Relaxed surfaces of K2Cu2ZrTe4 (Fmm2)

Miller indices refer to the conventional cell with roughly a = 11.8 Å, b = 12.2 Å, c = 7.1 Å. A slab's termination, or an adsorbate's site, needn't be the most stable one. Unless it was free, the lattice is the bulk crystal's, which may come from another functional.

A (100) slab (6 Cu, 6 K, 12 Te and 3 Zr atoms), relaxed in r2SCAN+rVV10:
27
Lattice="7.1145 0 0 -3.5572 6.2508 0 0 0 33.107" pbc="T T F"
K 3.451 3.508 8.147
Te 5.257 0.324 8.362
Cu 6.461 1.057 10.518
Zr 0.127 6.091 10.563
Te 1.822 1.901 10.703
Te -1.536 3.906 10.75
Cu -2.544 6.003 11.987
Te 1.977 6.091 12.681
K 0.145 2.977 13.64
K 3.683 2.963 13.572
Te -1.567 6.111 14.489
Cu 0.95 6.148 15.254
Te 5.453 2.006 16.554
Te 1.902 4.028 16.554
Zr -3.413 6.139 16.554
Cu 0.95 6.148 17.853
Te -1.567 6.111 18.618
K 0.145 2.977 19.467
K 3.683 2.963 19.535
Te 1.977 6.091 20.426
Cu -2.544 6.003 21.12
Te 1.822 1.901 22.404
Te -1.536 3.906 22.357
Zr 0.127 6.091 22.544
Cu 6.461 1.057 22.589
Te 5.257 0.324 24.745
K 3.451 3.508 24.96

A (100) slab (6 Cu, 6 K, 12 Te and 3 Zr atoms), relaxed in r2SCAN+rVV10 with the first 13 atoms held:
27
Lattice="7.1145 0 0 -3.5572 6.2508 0 0 0 31.7961" pbc="T T F"
Zr 7.081 0 12.318
Te 5.306 2.135 12.318
Te 1.749 4.116 12.318
Cu 4.396 0 13.629
Te 1.851 0 14.373
K -0.032 3.125 15.243
K 3.526 3.125 15.243
Te 5.408 0 16.112
Cu 0.839 0 16.856
Zr 3.524 0 18.167
Te 1.749 2.135 18.167
Te -1.808 4.116 18.167
Cu 0.839 0 19.478
Te 5.024 0 8.059
K 3.464 2.992 9.342
K -0.094 3.259 9.342
Cu 6.982 0 9.391
Te 2.024 0 10.463
Cu 4.748 0 10.702
Te 5.478 0 20.137
K 3.559 2.946 21.175
K 0.002 3.304 21.175
Te 1.865 0 21.994
Zr 6.336 0 22.866
Cu 3.797 0 23.658
Te 5.234 2.139 24.054
Te 1.677 4.112 24.054

A (110) slab (6 Cu, 6 K, 12 Te and 3 Zr atoms), relaxed in r2SCAN+rVV10:
27
Lattice="7.1145 0 0 0 8.5606 0 0 0 27.1028" pbc="T T F"
Te 5.259 2.338 7.718
Te 2.023 7.453 7.751
Zr 3.661 0.6 9.106
K 0.049 4.899 9.13
K 3.581 4.889 9.432
Cu 6.608 1.303 9.573
Cu 1.099 8.059 10.117
Te 1.77 2.06 10.605
Te 5.519 7.759 10.706
Te 5.414 3.589 12.092
Te 1.962 6.557 12.092
Cu 4.476 6.035 12.627
K 0.092 0.852 13.551
K 3.596 0.852 13.551
Zr 0.087 5.132 13.551
Cu 4.476 4.23 14.476
Te 1.962 3.708 15.011
Te 5.414 6.675 15.011
Te 5.519 2.505 16.396
Te 1.77 8.205 16.498
Cu 1.099 2.206 16.986
Cu 6.608 0.4 17.53
K 3.581 5.376 17.671
Zr 3.661 1.104 17.997
K 0.049 5.366 17.973
Te 2.023 2.811 19.352
Te 5.259 7.926 19.385

A (010) slab (6 Cu, 6 K, 12 Te and 3 Zr atoms), relaxed in r2SCAN+rVV10:
27
Lattice="6.8458 0 0 -3.1489 6.0786 0 0 0 34.3125" pbc="T T F"
K 4.316 1.27 8.081
Te 0.891 1.503 8.662
Cu 1.589 0.045 10.785
Zr 1.809 3.018 10.818
Te 4.541 3.566 10.826
Cu -0.682 1.423 10.894
Te 1.07 5.693 11.024
Te 0.928 1.5 12.964
K 4.333 1.537 14.032
K -0.666 4.541 14.007
Te 2.757 4.561 15.021
Te 2.717 0.542 17.156
Te -0.789 2.674 17.156
Cu 3.409 3.104 17.156
Cu 1.163 4.467 17.156
Zr 3.681 6.072 17.156
Te 2.757 4.561 19.291
K 4.333 1.537 20.281
K -0.666 4.541 20.305
Te 0.928 1.5 21.349
Te 1.07 5.693 23.288
Cu -0.682 1.423 23.419
Cu 1.589 0.045 23.527
Zr 1.809 3.018 23.495
Te 4.541 3.566 23.486
Te 0.891 1.503 25.65
K 4.316 1.27 26.232
